Relaxed structures from a DFT study of octafluorocyclobutane adsorbed on a free monolayer of MoS2

They can include metastable forms and reference structures, such as a clean host or a free molecule. Learned potentials proposed many of the starting structures, and made any amorphous part.

A slab (C4F8Mo16S32), relaxed in r2SCAN+rVV10 with the first atom held:
60
Lattice="12.6927 0 0 -6.3464 10.9922 0 0 0 24" pbc="T T F"
S 1.587 0.916 5
S 4.76 0.916 5.001
S 7.933 0.915 5.002
S 11.106 0.915 5.001
S 0 3.663 5.002
S 3.174 3.663 5.002
S 6.347 3.663 5.003
S 9.519 3.662 5.003
S -1.587 6.41 5.001
S 1.587 6.41 5.001
S 4.76 6.41 5.002
S 7.932 6.41 5.002
S -3.173 9.158 4.999
S 0 9.159 5
S 3.173 9.158 5.002
S 6.346 9.158 5
Mo 0 1.831 6.556
Mo 3.173 1.831 6.556
Mo 6.347 1.83 6.557
Mo 9.52 1.83 6.558
Mo -1.587 4.578 6.558
Mo 1.586 4.579 6.557
Mo 4.76 4.579 6.558
Mo 7.933 4.578 6.559
Mo -3.173 7.327 6.556
Mo 0 7.326 6.555
Mo 3.173 7.325 6.557
Mo 6.346 7.327 6.557
Mo -4.759 10.075 6.554
Mo -1.587 10.075 6.555
Mo 1.585 10.075 6.556
Mo 4.762 10.075 6.556
S 1.587 0.914 8.111
S 4.76 0.913 8.112
S 7.933 0.914 8.114
S 11.108 0.914 8.113
S 0 3.662 8.113
S 3.173 3.663 8.113
S 6.346 3.662 8.114
S 9.52 3.662 8.114
S -1.586 6.411 8.112
S 1.585 6.41 8.112
S 4.76 6.41 8.113
S 7.933 6.412 8.113
S -3.173 9.159 8.111
S -0.003 9.158 8.11
S 3.173 9.159 8.106
S 6.35 9.161 8.11
F 4.764 8.541 10.918
F 1.58 9.743 10.928
F 2.893 7.419 11.139
F 3.451 10.863 11.163
C 3.597 8.476 11.561
C 2.747 9.8 11.571
C 3.7 8.544 13.128
C 2.645 9.708 13.137
F 4.908 8.953 13.536
F 1.438 9.294 13.54
F 3.343 7.437 13.777
F 3.002 10.805 13.802

A slab (C4F8Mo16S32), relaxed in r2SCAN+rVV10 with the first atom held:
60
Lattice="12.6927 0 0 -6.3464 10.9922 0 0 0 24" pbc="T T F"
S 1.587 0.916 5
S 4.76 0.915 5
S 7.934 0.915 4.999
S 11.107 0.917 4.999
S 0 3.664 5
S 3.173 3.663 4.997
S 6.349 3.663 4.997
S 9.521 3.664 5
S -1.586 6.412 5.001
S 1.585 6.413 4.999
S 4.759 6.413 4.995
S 7.936 6.412 4.998
S -3.172 9.161 5.001
S -0.001 9.161 5.001
S 3.172 9.161 4.998
S 6.348 9.161 4.996
Mo 4.761 4.581 6.55
Mo 0 1.832 6.556
Mo 3.174 1.833 6.554
Mo 6.347 1.832 6.554
Mo 9.52 1.832 6.554
Mo -1.585 4.58 6.556
Mo 1.587 4.58 6.553
Mo 7.934 4.58 6.554
Mo -3.173 7.328 6.555
Mo 0 7.328 6.556
Mo 3.174 7.328 6.553
Mo 6.347 7.327 6.55
Mo -4.76 10.076 6.555
Mo -1.587 10.077 6.557
Mo 1.587 10.076 6.555
Mo 4.76 10.076 6.552
S 1.587 0.916 8.109
S 4.761 0.919 8.111
S 7.933 0.916 8.11
S 11.106 0.914 8.109
S 0.002 3.664 8.111
S 3.177 3.668 8.105
S 6.346 3.665 8.108
S 9.52 3.663 8.111
S -1.586 6.412 8.111
S 1.588 6.412 8.11
S 4.761 6.412 8.106
S 7.932 6.412 8.109
S -3.175 9.16 8.112
S 0 9.161 8.112
S 3.175 9.16 8.109
S 6.344 9.157 8.105
F 3.232 0.098 11.003
F -0.096 1.762 10.999
F 2.416 2.629 11.042
F -5.626 10.224 11.046
C 2.563 0.434 12.111
C 0.572 1.429 12.108
C 2.065 1.927 12.123
C -5.276 10.928 12.125
F 3.263 0.086 13.192
F -0.129 1.78 13.188
F 2.396 2.593 13.232
F -5.609 10.265 13.235

A slab (C4F8Mo16S32), relaxed in r2SCAN+rVV10 with the first atom held:
60
Lattice="12.6927 0 0 -6.3464 10.9922 0 0 0 24" pbc="T T F"
S 1.587 0.916 5
S 4.759 0.917 5.002
S 7.931 0.917 5
S 11.105 0.917 4.997
S 0 3.665 4.999
S 3.174 3.664 5
S 6.347 3.664 5.002
S 9.519 3.666 5.001
S -1.588 6.412 5.001
S 1.586 6.413 4.997
S 4.761 6.412 4.999
S 7.934 6.412 5.002
S -3.173 9.16 5.002
S -0.002 9.162 5
S 3.172 9.161 4.997
S 6.348 9.16 4.999
Mo 0 1.831 6.554
Mo 3.172 1.833 6.557
Mo 6.346 1.833 6.557
Mo 9.519 1.833 6.554
Mo -1.586 4.58 6.556
Mo 1.588 4.581 6.554
Mo 4.76 4.581 6.555
Mo 7.934 4.58 6.558
Mo -3.173 7.328 6.558
Mo 0 7.329 6.554
Mo 3.173 7.329 6.552
Mo 6.347 7.329 6.556
Mo -4.76 10.076 6.555
Mo -1.587 10.077 6.557
Mo 1.586 10.077 6.554
Mo 4.759 10.076 6.552
S 1.585 0.916 8.111
S 4.758 0.917 8.113
S 7.933 0.916 8.111
S 11.104 0.914 8.106
S 0.003 3.663 8.107
S 3.173 3.667 8.111
S 6.346 3.665 8.113
S 9.521 3.663 8.113
S -1.584 6.412 8.113
S 1.588 6.416 8.106
S 4.758 6.413 8.11
S 7.933 6.413 8.113
S -3.174 9.161 8.113
S 0 9.16 8.111
S 3.173 9.16 8.108
S 6.345 9.162 8.11
F -0.371 1.864 10.926
F 1.416 4.886 10.921
F 2.232 2.366 11.173
F -1.195 4.391 11.188
C -0.041 2.42 12.098
C 1.089 4.332 12.095
C 1.48 2.811 12.181
C -0.432 3.942 12.186
F -0.484 1.667 13.104
F 1.537 5.087 13.098
F 2.036 2.485 13.352
F -0.977 4.266 13.363

A slab (C4F8Mo16S32), relaxed in r2SCAN+rVV10 with the first atom held:
60
Lattice="12.6927 0 0 -6.3464 10.9922 0 0 0 24" pbc="T T F"
S 1.587 0.916 5
S 4.759 0.915 5.001
S 7.933 0.914 5
S 11.107 0.916 4.998
S 0 3.663 4.999
S 3.171 3.662 5
S 6.343 3.661 4.997
S 9.52 3.663 4.995
S -1.585 6.412 4.998
S 1.586 6.412 5
S 4.757 6.41 4.997
S 7.934 6.412 4.994
S -3.172 9.16 4.998
S 0.001 9.16 5.001
S 3.172 9.16 5
S 6.346 9.16 4.995
Mo 7.931 4.58 6.549
Mo 6.346 7.326 6.549
Mo 0 1.832 6.555
Mo 3.173 1.831 6.556
Mo 6.346 1.831 6.555
Mo 9.519 1.832 6.553
Mo -1.587 4.58 6.552
Mo 1.586 4.579 6.555
Mo 4.758 4.579 6.554
Mo -3.173 7.327 6.552
Mo 0 7.328 6.555
Mo 3.173 7.328 6.555
Mo -4.76 10.075 6.553
Mo -1.586 10.075 6.556
Mo 1.587 10.076 6.557
Mo 4.76 10.075 6.553
S 1.586 0.913 8.11
S 4.76 0.915 8.111
S 7.934 0.917 8.112
S 11.107 0.916 8.106
S -0.003 3.664 8.11
S 3.172 3.663 8.111
S 6.347 3.664 8.108
S 9.516 3.667 8.103
S -1.588 6.411 8.109
S 1.586 6.411 8.111
S 4.761 6.412 8.108
S 7.932 6.411 8.105
S -3.175 9.158 8.109
S 0 9.159 8.112
S 3.175 9.159 8.112
S 6.347 9.154 8.104
F 10.489 2.62 10.932
F 5.931 10.52 10.93
F 9.679 0.087 11.118
F 0.387 2.055 11.132
C 11.934 0.108 12.085
C 10.415 0.513 12.147
C 10.821 2.032 12.087
C -0.354 1.626 12.157
F 10.391 2.764 13.114
F 6.01 10.361 13.112
F 9.833 0.175 13.302
F 0.223 1.959 13.315
